Relaxed structures from a DFT study of an adlayer of NH2 on Co/Si-terminated CoSi(100)

They can include metastable forms and reference structures, such as a clean host or a free molecule. Learned potentials proposed many of the starting structures, and made any amorphous part.

A slab (Co48H20N10Si48), relaxed in rev-vdW-DF2 with the first 48 atoms held:
126
Lattice="12.4992 0 0 -3.1248 9.3744 0 0 0 25" pbc="T T F"
Co 0 2.219 6
Co 6.25 2.219 6
Co 3.125 5.344 6
Co 9.374 5.344 6
Co 0 8.469 6
Co 6.25 8.469 6
Si 0.983 0 6.055
Si 7.232 0 6.055
Si 4.107 3.125 6.055
Si 10.357 3.125 6.055
Si 0.983 6.25 6.055
Si 7.232 6.25 6.055
Si 4.687 0.58 6.874
Si 10.937 0.58 6.874
Co 2.468 1.562 6.929
Co 8.718 1.562 6.929
Si 1.562 3.704 6.874
Si 7.812 3.704 6.874
Co -0.657 4.687 6.929
Co 5.593 4.687 6.929
Si -1.562 6.829 6.874
Si 4.687 6.829 6.874
Co 2.468 7.812 6.929
Co 8.718 7.812 6.929
Co 4.687 2.468 8.21
Co 10.937 2.468 8.21
Co 1.562 5.593 8.21
Co 7.812 5.593 8.21
Co -1.562 8.718 8.21
Co 4.687 8.718 8.21
Si 0.58 1.562 8.264
Si 6.829 1.562 8.264
Si 3.704 4.687 8.264
Si 9.954 4.687 8.264
Si 0.58 7.812 8.264
Si 6.829 7.812 8.264
Co 5.344 0 9.139
Co 11.594 0 9.139
Si 3.125 0.983 9.084
Si 9.374 0.983 9.084
Co 2.219 3.125 9.139
Co 8.469 3.125 9.139
Si 0 4.107 9.084
Si 6.25 4.107 9.084
Co -0.906 6.25 9.139
Co 5.344 6.25 9.139
Si 3.125 7.232 9.084
Si 9.374 7.232 9.084
Co -0.001 2.227 10.407
Co 6.254 2.212 10.393
Co 3.149 5.344 10.415
Co 9.372 5.34 10.431
Co 6.232 8.447 10.438
Co -0.015 8.451 10.422
Si 4.108 3.109 10.459
Si 10.347 3.105 10.486
Si 1.008 6.237 10.472
Si 7.23 6.218 10.529
Si 4.097 9.348 10.532
Si -2.147 9.372 10.504
Si 4.646 0.541 11.315
Si 10.889 0.538 11.334
Co 2.47 1.543 11.308
Co 8.717 1.515 11.299
Si 1.582 3.692 11.312
Si 7.821 3.672 11.305
Co 5.638 4.622 11.315
Co -0.621 4.677 11.318
Si -1.55 6.791 11.316
Si 4.699 6.793 11.335
Co 2.516 7.782 11.347
Co 8.762 7.76 11.356
Co 4.699 2.447 12.531
Co 10.968 2.437 12.589
Co 1.633 5.646 12.617
Si 0.573 7.768 12.617
Si 0.597 1.559 12.703
Si 6.808 1.557 12.721
Si 3.723 4.617 12.71
Si 10.018 4.614 12.736
Co 7.813 5.522 12.724
Si 6.82 7.802 12.695
Co 4.596 8.641 12.73
Co -1.57 8.667 12.675
Co 8.495 3.021 13.367
Co 5.404 6.097 13.377
Co 8.478 9.258 13.406
Co 5.223 0.016 13.483
Co 2.197 3.081 13.457
Si 0.099 4.029 13.46
Co -0.899 6.101 13.537
Si 9.445 7.153 13.53
Si 6.29 3.906 13.648
Si 3.084 7.124 13.754
Si 3.406 1.216 14.041
Si 9.817 1.328 14.242
N 8.54 0.018 14.523
N -0.948 9.328 14.506
N 8.409 6.17 14.65
H 1.348 0.299 15.006
H 7.734 0.387 15.048
N 4.294 6.371 14.976
N 2.098 8.062 14.999
H -0.609 8.482 15.014
H 5.808 8.598 15.047
H 8.811 5.382 15.166
H 7.625 6.6 15.151
N 11.171 0.577 15.26
N 3.023 2.466 15.298
N 9.092 2.646 15.314
H 1.191 7.652 15.292
N 5.839 3.685 15.403
H 4.002 5.499 15.432
N -0.61 6.535 15.408
H 11.851 1.269 15.591
H 3.808 3.081 15.56
H 6.073 2.74 15.731
H 9.768 3.329 15.667
H 4.631 7.013 15.702
H 2.583 8.392 15.84
H -0.007 5.84 15.863
H 8.392 2.456 16.036
H 6.281 4.36 16.035
H -1.444 6.599 16.004
H 7.826 9.311 16.029
H 2.407 2.282 16.091

A slab (Co48H24N12Si48), relaxed in rev-vdW-DF2 with the first 48 atoms held:
132
Lattice="12.4992 0 0 -3.1248 9.3744 0 0 0 25" pbc="T T F"
Co 0 2.219 6
Co 6.25 2.219 6
Co 3.125 5.344 6
Co 9.374 5.344 6
Co 0 8.469 6
Co 6.25 8.469 6
Si 0.983 0 6.055
Si 7.232 0 6.055
Si 4.107 3.125 6.055
Si 10.357 3.125 6.055
Si 0.983 6.25 6.055
Si 7.232 6.25 6.055
Si 4.687 0.58 6.874
Si 10.937 0.58 6.874
Co 2.468 1.562 6.929
Co 8.718 1.562 6.929
Si 1.562 3.704 6.874
Si 7.812 3.704 6.874
Co -0.657 4.687 6.929
Co 5.593 4.687 6.929
Si -1.562 6.829 6.874
Si 4.687 6.829 6.874
Co 2.468 7.812 6.929
Co 8.718 7.812 6.929
Co 4.687 2.468 8.21
Co 10.937 2.468 8.21
Co 1.562 5.593 8.21
Co 7.812 5.593 8.21
Co -1.562 8.718 8.21
Co 4.687 8.718 8.21
Si 0.58 1.562 8.264
Si 6.829 1.562 8.264
Si 3.704 4.687 8.264
Si 9.954 4.687 8.264
Si 0.58 7.812 8.264
Si 6.829 7.812 8.264
Co 5.344 0 9.139
Co 11.594 0 9.139
Si 3.125 0.983 9.084
Si 9.374 0.983 9.084
Co 2.219 3.125 9.139
Co 8.469 3.125 9.139
Si 0 4.107 9.084
Si 6.25 4.107 9.084
Co -0.906 6.25 9.139
Co 5.344 6.25 9.139
Si 3.125 7.232 9.084
Si 9.374 7.232 9.084
Co -0.007 2.223 10.4
Co 6.241 2.228 10.415
Co 9.373 5.342 10.428
Co 3.159 5.351 10.42
Co 6.248 8.443 10.424
Co -0.005 8.455 10.429
Si 4.104 3.115 10.497
Si 10.347 3.111 10.484
Si 0.998 6.227 10.468
Si 7.241 6.216 10.529
Si -2.143 9.37 10.496
Si 4.103 9.365 10.495
Si 10.892 0.533 11.328
Co 2.469 1.54 11.293
Co 8.721 1.524 11.279
Si 1.561 3.683 11.287
Si 7.833 3.683 11.313
Co -0.646 4.659 11.325
Si -1.542 6.791 11.319
Si 4.734 6.801 11.301
Co 8.788 7.762 11.349
Si 4.633 0.521 11.367
Co 5.628 4.652 11.383
Co 2.497 7.798 11.372
Co 4.681 2.378 12.595
Co 10.942 2.415 12.569
Co 1.571 5.561 12.57
Si 0.585 7.729 12.64
Co 4.665 8.673 12.647
Si 0.576 1.59 12.693
Si 6.84 1.562 12.686
Co 7.79 5.53 12.748
Si 6.845 7.795 12.661
Co -1.531 8.712 12.665
Si 3.736 4.607 12.816
Si 10.032 4.604 12.766
Co 8.502 3.015 13.386
Co 2.204 3.077 13.387
Si 3.211 6.984 13.426
Co 8.492 9.26 13.4
Co -0.894 6.14 13.498
Co 5.32 6.121 13.489
Si 9.482 7.18 13.52
Co 2.215 9.293 13.63
Si 6.313 3.896 13.675
Si 0.064 3.964 13.687
Si 9.776 1.26 14.227
Si 3.392 1.411 14.287
N 2.273 0.003 14.49
N 5.379 9.336 14.456
N 8.42 6.212 14.618
N 2.488 7.712 14.9
H 1.411 0.27 14.983
H 7.69 0.343 14.959
H -0.498 8.515 14.976
H 5.675 8.47 14.969
H 7.645 6.669 15.116
N 11.135 0.552 15.236
H 8.834 5.447 15.161
H 1.582 7.352 15.241
N 4.829 0.911 15.255
N 8.982 2.525 15.325
N 2.545 2.628 15.362
N 5.504 6.6 15.376
N -0.616 6.666 15.367
H 5.416 1.749 15.476
N -0.265 3.544 15.452
N 6.055 3.53 15.452
H 11.74 1.314 15.581
H 3.079 8 15.686
H 9.632 3.137 15.821
H -1.094 4.066 15.756
H 5.276 4.076 15.836
H 1.713 2.375 15.898
H 3.081 3.343 15.855
H 6.029 5.899 15.909
H -0.064 5.97 15.878
H 4.633 6.702 15.91
H -1.451 6.812 15.949
H 8.249 2.223 15.972
H 6.883 3.756 16.012
H 0.495 3.902 16.045
H 7.779 9.273 15.99
H 4.66 0.343 16.092

A slab (Co48H24N12Si48), relaxed in rev-vdW-DF2 with the first 48 atoms held:
132
Lattice="12.4992 0 0 -3.1248 9.3744 0 0 0 25" pbc="T T F"
Co 0 2.219 6
Co 6.25 2.219 6
Co 3.125 5.344 6
Co 9.374 5.344 6
Co 0 8.469 6
Co 6.25 8.469 6
Si 0.983 0 6.055
Si 7.232 0 6.055
Si 4.107 3.125 6.055
Si 10.357 3.125 6.055
Si 0.983 6.25 6.055
Si 7.232 6.25 6.055
Si 4.687 0.58 6.874
Si 10.937 0.58 6.874
Co 2.468 1.562 6.929
Co 8.718 1.562 6.929
Si 1.562 3.704 6.874
Si 7.812 3.704 6.874
Co -0.657 4.687 6.929
Co 5.593 4.687 6.929
Si -1.562 6.829 6.874
Si 4.687 6.829 6.874
Co 2.468 7.812 6.929
Co 8.718 7.812 6.929
Co 4.687 2.468 8.21
Co 10.937 2.468 8.21
Co 1.562 5.593 8.21
Co 7.812 5.593 8.21
Co -1.562 8.718 8.21
Co 4.687 8.718 8.21
Si 0.58 1.562 8.264
Si 6.829 1.562 8.264
Si 3.704 4.687 8.264
Si 9.954 4.687 8.264
Si 0.58 7.812 8.264
Si 6.829 7.812 8.264
Co 5.344 0 9.139
Co 11.594 0 9.139
Si 3.125 0.983 9.084
Si 9.374 0.983 9.084
Co 2.219 3.125 9.139
Co 8.469 3.125 9.139
Si 0 4.107 9.084
Si 6.25 4.107 9.084
Co -0.906 6.25 9.139
Co 5.344 6.25 9.139
Si 3.125 7.232 9.084
Si 9.374 7.232 9.084
Co -0.002 2.217 10.418
Co 6.247 2.226 10.402
Co 3.152 5.377 10.387
Co 9.409 5.351 10.419
Co 0.004 8.456 10.432
Co 6.241 8.454 10.428
Si 10.354 3.109 10.493
Si 4.1 3.161 10.49
Si 1.002 6.222 10.486
Si 7.243 6.22 10.477
Si -2.147 9.367 10.505
Si 4.105 9.369 10.502
Si 4.66 0.546 11.338
Co 2.487 1.52 11.349
Co 8.723 1.531 11.297
Si 1.595 3.677 11.29
Si 7.814 3.68 11.294
Si -1.508 6.788 11.297
Si 4.727 6.789 11.318
Si 10.888 0.514 11.358
Co -0.632 4.646 11.356
Co 5.605 4.669 11.35
Co 2.499 7.804 11.388
Co 8.749 7.783 11.37
Co 4.723 2.47 12.527
Co 10.929 2.372 12.587
Co 1.608 5.516 12.589
Co 7.842 5.555 12.572
Si 0.568 1.579 12.696
Si 6.832 1.599 12.696
Si 0.59 7.731 12.663
Si 6.846 7.765 12.65
Co -1.575 8.654 12.65
Co 4.671 8.701 12.667
Si 10.013 4.593 12.828
Si 3.788 4.593 13.329
Co 2.228 3.016 13.404
Co 8.468 3.064 13.397
Si 3.238 6.998 13.426
Si 9.498 6.952 13.417
Co -0.847 6.102 13.494
Co 5.416 6.171 13.497
Co 2.154 9.335 13.602
Co 8.477 9.272 13.616
Si 0.075 3.963 13.702
Si 6.354 4.011 13.699
Si 3.259 1.096 13.841
Si 9.641 1.362 14.261
N -1.032 9.27 14.519
N 5.352 9.365 14.489
N 8.813 7.693 14.896
N 2.571 7.78 14.915
H 1.315 0.34 15.02
H 7.639 0.336 14.978
N 3.033 4 14.966
H -0.716 8.4 15.031
H 5.672 8.489 14.997
N 4.552 1.003 15.139
N 11.078 0.869 15.236
H 7.919 7.344 15.262
H 1.696 7.423 15.316
H 5.129 1.843 15.355
N 8.874 2.618 15.361
N -0.657 6.607 15.388
N 5.686 6.715 15.382
H 11.62 1.735 15.465
N -0.157 3.494 15.456
N 6.038 3.602 15.464
H 2.44 4.67 15.462
H 3.569 3.434 15.627
H 9.439 7.963 15.661
H 3.219 8.054 15.661
H 9.505 3.274 15.825
H 0.094 6.065 15.831
H 6.398 6.11 15.807
H 0.729 3.233 15.899
H 5.382 4.279 15.864
H 4.397 0.425 15.971
H 8.131 2.329 15.999
H 6.902 3.694 16.003
H -0.615 4.209 16.028
H -1.484 6.411 15.967
H 4.858 6.56 15.973
H 10.915 0.296 16.071

A slab (Co48H24N12Si48), relaxed in rev-vdW-DF2 with the first 48 atoms held:
132
Lattice="12.4992 0 0 -3.1248 9.3744 0 0 0 25" pbc="T T F"
Co 0 2.219 6
Co 6.25 2.219 6
Co 3.125 5.344 6
Co 9.374 5.344 6
Co 0 8.469 6
Co 6.25 8.469 6
Si 0.983 0 6.055
Si 7.232 0 6.055
Si 4.107 3.125 6.055
Si 10.357 3.125 6.055
Si 0.983 6.25 6.055
Si 7.232 6.25 6.055
Si 4.687 0.58 6.874
Si 10.937 0.58 6.874
Co 2.468 1.562 6.929
Co 8.718 1.562 6.929
Si 1.562 3.704 6.874
Si 7.812 3.704 6.874
Co -0.657 4.687 6.929
Co 5.593 4.687 6.929
Si -1.562 6.829 6.874
Si 4.687 6.829 6.874
Co 2.468 7.812 6.929
Co 8.718 7.812 6.929
Co 4.687 2.468 8.21
Co 10.937 2.468 8.21
Co 1.562 5.593 8.21
Co 7.812 5.593 8.21
Co -1.562 8.718 8.21
Co 4.687 8.718 8.21
Si 0.58 1.562 8.264
Si 6.829 1.562 8.264
Si 3.704 4.687 8.264
Si 9.954 4.687 8.264
Si 0.58 7.812 8.264
Si 6.829 7.812 8.264
Co 5.344 0 9.139
Co 11.594 0 9.139
Si 3.125 0.983 9.084
Si 9.374 0.983 9.084
Co 2.219 3.125 9.139
Co 8.469 3.125 9.139
Si 0 4.107 9.084
Si 6.25 4.107 9.084
Co -0.906 6.25 9.139
Co 5.344 6.25 9.139
Si 3.125 7.232 9.084
Si 9.374 7.232 9.084
Co -0.004 2.227 10.4
Co 6.246 2.207 10.408
Co 9.379 5.343 10.427
Co 3.151 5.359 10.412
Co 6.237 8.44 10.431
Co -0.009 8.457 10.422
Si 0.977 0 10.501
Si 4.106 3.102 10.47
Si 10.35 3.113 10.482
Si 1.002 6.232 10.478
Si 7.238 6.217 10.523
Si 4.097 9.343 10.527
Si 10.888 0.53 11.333
Co 2.467 1.546 11.291
Co 8.716 1.511 11.288
Si 1.558 3.695 11.29
Si 7.834 3.67 11.302
Co 5.645 4.612 11.32
Co -0.631 4.668 11.327
Si -1.555 6.795 11.318
Si 4.713 6.79 11.318
Si 4.63 0.532 11.363
Co 2.496 7.809 11.412
Co 8.773 7.766 11.355
Co 4.686 2.409 12.569
Co 10.951 2.422 12.562
Co 1.6 5.589 12.603
Si 0.56 7.73 12.601
Si 6.833 1.544 12.7
Si 0.585 1.604 12.701
Si 3.724 4.613 12.695
Co 7.832 5.521 12.71
Si 6.838 7.789 12.693
Co 4.624 8.612 12.714
Co -1.533 8.719 12.672
Si 10.04 4.601 12.759
Co 8.5 2.997 13.375
Co 2.212 3.108 13.387
Co 5.393 6.069 13.371
Co 8.49 9.269 13.415
Co -0.906 6.15 13.496
Si 9.466 7.185 13.527
Co 5.281 -0.001 13.639
Si 6.338 3.904 13.632
Si 0.072 3.987 13.69
Si 3.167 7.005 13.667
Si 9.79 1.288 14.222
Si 3.398 1.45 14.272
N 2.28 0.037 14.495
N 5.395 9.341 14.502
N 8.43 6.169 14.624
N 2.1 7.828 14.894
H 1.419 0.305 14.991
H 7.717 0.318 15.044
N 4.336 6.329 15.02
H 5.803 8.547 15.014
H -0.484 8.567 14.988
H 8.854 5.39 15.137
H 7.64 6.575 15.134
H 1.16 7.422 15.112
N 11.164 0.615 15.244
N 4.877 1.057 15.255
N 8.991 2.548 15.333
H 5.403 1.939 15.447
N 2.557 2.659 15.365
N 6.11 3.721 15.437
N -0.633 6.657 15.369
H 11.763 1.402 15.548
N -0.248 3.55 15.457
H 3.889 5.536 15.493
H 4.629 7.001 15.738
H 9.643 3.165 15.823
H -1.093 4.043 15.767
H 5.544 4.477 15.832
H 2.551 8.079 15.782
H 1.726 2.407 15.901
H 3.137 3.312 15.894
H 7.019 3.754 15.908
H -0.18 5.922 15.921
H -1.465 6.917 15.914
H 8.288 2.222 16.002
H 0.504 3.926 16.048
H 7.843 9.37 16.036
H 4.727 0.529 16.123

A slab (Co48H24N12Si48), relaxed in rev-vdW-DF2 with the first 48 atoms held:
132
Lattice="12.4992 0 0 -3.1248 9.3744 0 0 0 25" pbc="T T F"
Co 0 2.219 6
Co 6.25 2.219 6
Co 3.125 5.344 6
Co 9.374 5.344 6
Co 0 8.469 6
Co 6.25 8.469 6
Si 0.983 0 6.055
Si 7.232 0 6.055
Si 4.107 3.125 6.055
Si 10.357 3.125 6.055
Si 0.983 6.25 6.055
Si 7.232 6.25 6.055
Si 4.687 0.58 6.874
Si 10.937 0.58 6.874
Co 2.468 1.562 6.929
Co 8.718 1.562 6.929
Si 1.562 3.704 6.874
Si 7.812 3.704 6.874
Co -0.657 4.687 6.929
Co 5.593 4.687 6.929
Si -1.562 6.829 6.874
Si 4.687 6.829 6.874
Co 2.468 7.812 6.929
Co 8.718 7.812 6.929
Co 4.687 2.468 8.21
Co 10.937 2.468 8.21
Co 1.562 5.593 8.21
Co 7.812 5.593 8.21
Co -1.562 8.718 8.21
Co 4.687 8.718 8.21
Si 0.58 1.562 8.264
Si 6.829 1.562 8.264
Si 3.704 4.687 8.264
Si 9.954 4.687 8.264
Si 0.58 7.812 8.264
Si 6.829 7.812 8.264
Co 5.344 0 9.139
Co 11.594 0 9.139
Si 3.125 0.983 9.084
Si 9.374 0.983 9.084
Co 2.219 3.125 9.139
Co 8.469 3.125 9.139
Si 0 4.107 9.084
Si 6.25 4.107 9.084
Co -0.906 6.25 9.139
Co 5.344 6.25 9.139
Si 3.125 7.232 9.084
Si 9.374 7.232 9.084
Co 0.007 2.224 10.408
Co 6.25 2.24 10.406
Co 9.371 5.333 10.431
Co 3.153 5.373 10.393
Co 6.236 8.439 10.422
Co -0.002 8.455 10.432
Si 10.352 3.106 10.477
Si 4.104 3.167 10.495
Si 1 6.22 10.48
Si 7.233 6.207 10.529
Si -2.144 9.37 10.499
Si 4.103 9.366 10.494
Si 4.652 0.545 11.337
Si 10.889 0.522 11.317
Co 2.481 1.528 11.35
Co 8.72 1.519 11.279
Si 1.596 3.675 11.299
Si 7.832 3.683 11.32
Co -0.633 4.648 11.334
Si -1.54 6.775 11.308
Si 4.718 6.791 11.318
Co 8.774 7.747 11.335
Co 5.628 4.67 11.385
Co 2.487 7.804 11.379
Co 4.717 2.462 12.53
Co 10.939 2.401 12.553
Co 1.579 5.512 12.593
Si 0.553 1.58 12.705
Si 6.836 1.586 12.693
Si 0.578 7.714 12.65
Si 6.832 7.799 12.657
Co -1.563 8.663 12.654
Co 4.635 8.692 12.659
Si 10.028 4.593 12.758
Co 7.783 5.526 12.752
Co 2.201 3.014 13.422
Co 8.523 3.006 13.388
Si 3.755 4.579 13.36
Si 3.196 6.994 13.42
Co 8.483 9.23 13.383
Co -0.887 6.102 13.497
Co 5.338 6.151 13.493
Si 9.473 7.135 13.496
Co 2.141 9.334 13.6
Si 6.324 3.92 13.693
Si 0.035 3.956 13.71
Si 3.265 1.123 13.858
Si 9.802 1.219 14.216
N -0.994 9.264 14.508
N 5.358 9.351 14.457
N 8.435 6.199 14.629
H 7.683 0.404 14.947
N 2.521 7.781 14.904
H 1.308 0.26 14.994
N 3.008 3.989 14.989
H -0.66 8.397 15.009
H 5.617 8.473 14.984
N 4.557 1.004 15.148
H 7.675 6.674 15.128
N 11.121 0.433 15.239
H 8.83 5.418 15.163
N 9.141 2.549 15.309
H 1.636 7.43 15.294
H 5.151 1.833 15.363
N -0.652 6.612 15.38
N 5.522 6.669 15.392
N -0.248 3.5 15.45
N 6.103 3.538 15.462
H 2.401 4.642 15.49
H 3.558 3.431 15.646
H 11.73 1.147 15.656
H 9.92 3.116 15.663
H 3.152 8.078 15.654
H 0.569 3.042 15.866
H 7.001 3.477 15.948
H 0.046 6.033 15.858
H 6.123 6.01 15.9
H 4.638 6.617 15.914
H 7.724 9.116 15.942
H 4.394 0.426 15.978
H 5.519 4.217 15.958
H -1.482 6.587 15.985
H 8.543 2.261 16.09
H -0.541 4.269 16.057

A slab (Co48H26N13Si48), relaxed in rev-vdW-DF2 with the first 48 atoms held:
135
Lattice="12.4992 0 0 -3.1248 9.3744 0 0 0 25" pbc="T T F"
Co 0 2.219 6
Co 6.25 2.219 6
Co 3.125 5.344 6
Co 9.374 5.344 6
Co 0 8.469 6
Co 6.25 8.469 6
Si 0.983 0 6.055
Si 7.232 0 6.055
Si 4.107 3.125 6.055
Si 10.357 3.125 6.055
Si 0.983 6.25 6.055
Si 7.232 6.25 6.055
Si 4.687 0.58 6.874
Si 10.937 0.58 6.874
Co 2.468 1.562 6.929
Co 8.718 1.562 6.929
Si 1.562 3.704 6.874
Si 7.812 3.704 6.874
Co -0.657 4.687 6.929
Co 5.593 4.687 6.929
Si -1.562 6.829 6.874
Si 4.687 6.829 6.874
Co 2.468 7.812 6.929
Co 8.718 7.812 6.929
Co 4.687 2.468 8.21
Co 10.937 2.468 8.21
Co 1.562 5.593 8.21
Co 7.812 5.593 8.21
Co -1.562 8.718 8.21
Co 4.687 8.718 8.21
Si 0.58 1.562 8.264
Si 6.829 1.562 8.264
Si 3.704 4.687 8.264
Si 9.954 4.687 8.264
Si 0.58 7.812 8.264
Si 6.829 7.812 8.264
Co 5.344 0 9.139
Co 11.594 0 9.139
Si 3.125 0.983 9.084
Si 9.374 0.983 9.084
Co 2.219 3.125 9.139
Co 8.469 3.125 9.139
Si 0 4.107 9.084
Si 6.25 4.107 9.084
Co -0.906 6.25 9.139
Co 5.344 6.25 9.139
Si 3.125 7.232 9.084
Si 9.374 7.232 9.084
Co -0.016 2.224 10.422
Co 6.226 2.203 10.405
Co 3.139 5.338 10.441
Co 9.411 5.349 10.421
Co 0.006 8.456 10.433
Co 6.252 8.456 10.415
Si 0.983 0.01 10.502
Si 4.098 3.099 10.494
Si 10.346 3.115 10.489
Si 0.999 6.221 10.499
Si 7.26 6.232 10.458
Si 4.101 9.373 10.489
Co 8.711 1.538 11.289
Si 1.556 3.698 11.313
Si 7.808 3.679 11.279
Co 5.641 4.659 11.3
Si -1.508 6.799 11.297
Si 4.748 6.809 11.274
Si 4.627 0.534 11.36
Si 10.884 0.513 11.351
Co 2.437 1.584 11.354
Co -0.623 4.653 11.368
Co 2.504 7.792 11.381
Co 8.753 7.799 11.364
Co 4.649 2.379 12.627
Co 10.875 2.355 12.589
Co 7.83 5.568 12.563
Si 6.849 7.753 12.644
Co -1.576 8.68 12.638
Co 4.715 8.71 12.627
Si 0.552 1.593 12.704
Si 6.817 1.593 12.678
Si 3.869 4.576 12.719
Co 1.628 5.526 12.735
Si 0.584 7.756 12.651
Si 9.955 4.615 12.795
Co 8.423 3.073 13.388
Si 3.323 7.049 13.383
Si 9.483 6.989 13.413
Co -0.9 6.119 13.484
Co 5.397 6.129 13.466
Co 2.107 3.263 13.619
Co 2.225 9.313 13.611
Co 8.463 9.287 13.627
Si -0.219 3.87 13.692
Si 6.318 3.986 13.701
Si 3.398 1.343 14.243
Si 9.583 1.37 14.261
N -0.888 9.33 14.433
N 5.325 9.349 14.476
N 2.044 4.967 14.561
H 1.393 0.273 14.929
N 8.789 7.713 14.899
N 2.622 7.785 14.87
H -0.577 8.452 14.942
H 7.605 0.302 14.966
H 2.942 5.233 14.996
H 5.666 8.483 14.977
N 11.007 0.86 15.248
N 4.829 0.9 15.257
H 1.315 5.041 15.278
H 1.749 7.41 15.26
H 7.889 7.364 15.258
N 2.474 2.407 15.419
N 8.77 2.6 15.354
N -0.7 6.69 15.378
N 5.684 6.671 15.355
H 11.513 1.736 15.512
H 5.383 1.758 15.486
N -0.475 3.548 15.49
N 5.965 3.573 15.471
H 3.25 8.082 15.622
H 9.401 7.994 15.671
H 5.129 4.096 15.76
H 6.374 6.044 15.784
H 7.945 2.363 15.906
H 9.358 3.265 15.859
H -1.096 4.253 15.9
H -0.027 6.133 15.92
H -1.557 6.622 15.942
H 1.708 2.006 15.964
H 3.001 3.058 16.005
H 4.865 6.579 15.972
H 4.675 0.319 16.089
H 10.82 0.275 16.07
H 0.373 3.525 16.063
H 6.719 3.92 16.076

A slab (Co48H26N13Si48), relaxed in rev-vdW-DF2 with the first 48 atoms held:
135
Lattice="12.4992 0 0 -3.1248 9.3744 0 0 0 25" pbc="T T F"
Co 0 2.219 6
Co 6.25 2.219 6
Co 3.125 5.344 6
Co 9.374 5.344 6
Co 0 8.469 6
Co 6.25 8.469 6
Si 0.983 0 6.055
Si 7.232 0 6.055
Si 4.107 3.125 6.055
Si 10.357 3.125 6.055
Si 0.983 6.25 6.055
Si 7.232 6.25 6.055
Si 4.687 0.58 6.874
Si 10.937 0.58 6.874
Co 2.468 1.562 6.929
Co 8.718 1.562 6.929
Si 1.562 3.704 6.874
Si 7.812 3.704 6.874
Co -0.657 4.687 6.929
Co 5.593 4.687 6.929
Si -1.562 6.829 6.874
Si 4.687 6.829 6.874
Co 2.468 7.812 6.929
Co 8.718 7.812 6.929
Co 4.687 2.468 8.21
Co 10.937 2.468 8.21
Co 1.562 5.593 8.21
Co 7.812 5.593 8.21
Co -1.562 8.718 8.21
Co 4.687 8.718 8.21
Si 0.58 1.562 8.264
Si 6.829 1.562 8.264
Si 3.704 4.687 8.264
Si 9.954 4.687 8.264
Si 0.58 7.812 8.264
Si 6.829 7.812 8.264
Co 5.344 0 9.139
Co 11.594 0 9.139
Si 3.125 0.983 9.084
Si 9.374 0.983 9.084
Co 2.219 3.125 9.139
Co 8.469 3.125 9.139
Si 0 4.107 9.084
Si 6.25 4.107 9.084
Co -0.906 6.25 9.139
Co 5.344 6.25 9.139
Si 3.125 7.232 9.084
Si 9.374 7.232 9.084
Co -0.025 2.213 10.418
Co 6.263 2.239 10.402
Co 3.153 5.369 10.388
Co 9.396 5.365 10.379
Co -0.006 8.453 10.425
Co 6.246 8.453 10.426
Si 4.105 3.162 10.482
Si 0.996 6.214 10.48
Si 7.248 6.203 10.502
Si -2.151 9.358 10.506
Si 4.108 9.368 10.489
Si 10.334 3.162 10.553
Si 4.655 0.543 11.324
Co 2.48 1.518 11.349
Co 8.719 1.524 11.307
Si 1.582 3.673 11.281
Si 7.866 3.698 11.31
Si -1.52 6.728 11.327
Si 4.725 6.775 11.308
Si 10.882 0.532 11.363
Co -0.606 4.634 11.352
Co 5.621 4.664 11.363
Co 2.498 7.8 11.37
Co 8.751 7.777 11.373
Co 4.719 2.465 12.511
Co 10.916 2.397 12.612
Co 1.603 5.508 12.573
Co 7.849 5.527 12.644
Si 0.599 7.741 12.637
Si 6.853 7.738 12.635
Co -1.55 8.65 12.639
Co 4.665 8.661 12.635
Si 0.552 1.59 12.685
Si 6.817 1.575 12.681
Si 3.776 4.6 13.293
Co 2.221 3.021 13.393
Co 8.449 3.024 13.407
Si 3.223 6.994 13.421
Si 9.523 6.997 13.393
Co -0.808 6.106 13.496
Co 5.408 6.151 13.492
Co 2.161 9.334 13.589
Co 8.464 9.306 13.602
Si 0.027 3.96 13.701
Si 6.333 3.992 13.698
Si 3.282 1.122 13.822
Si 9.861 4.686 13.915
Si 9.588 1.288 14.25
N 5.361 9.239 14.432
N -1.005 9.289 14.493
H 7.647 0.166 14.945
N 3.017 4.014 14.934
N 2.514 7.764 14.886
N 8.822 7.773 14.862
H 5.703 8.364 14.934
H 1.355 0.343 15.027
H -0.58 8.485 15.002
N 4.565 1.002 15.13
N 11.059 0.909 15.217
H 1.591 7.422 15.236
H 7.948 7.388 15.243
N -0.287 6.679 15.346
H 11.626 1.777 15.409
H 5.121 1.854 15.355
N 8.632 2.344 15.358
H 2.438 4.701 15.425
N 5.691 6.676 15.374
N -0.069 3.44 15.453
N 5.991 3.596 15.46
H 3.576 3.471 15.597
H 9.438 8.06 15.628
N 9.695 4.827 15.732
H 3.124 8.034 15.664
H 7.804 1.967 15.818
H 0.188 5.886 15.797
H 6.413 6.083 15.798
H 9.128 3.033 15.94
H 0.829 3.292 15.914
H 5.392 4.314 15.874
H 4.404 0.421 15.959
H 6.846 3.563 16.02
H 8.723 4.987 16.013
H 4.871 6.544 15.981
H -1.072 6.873 15.984
H 10.937 0.343 16.064
H -0.734 3.916 16.071
H 10.265 5.566 16.145
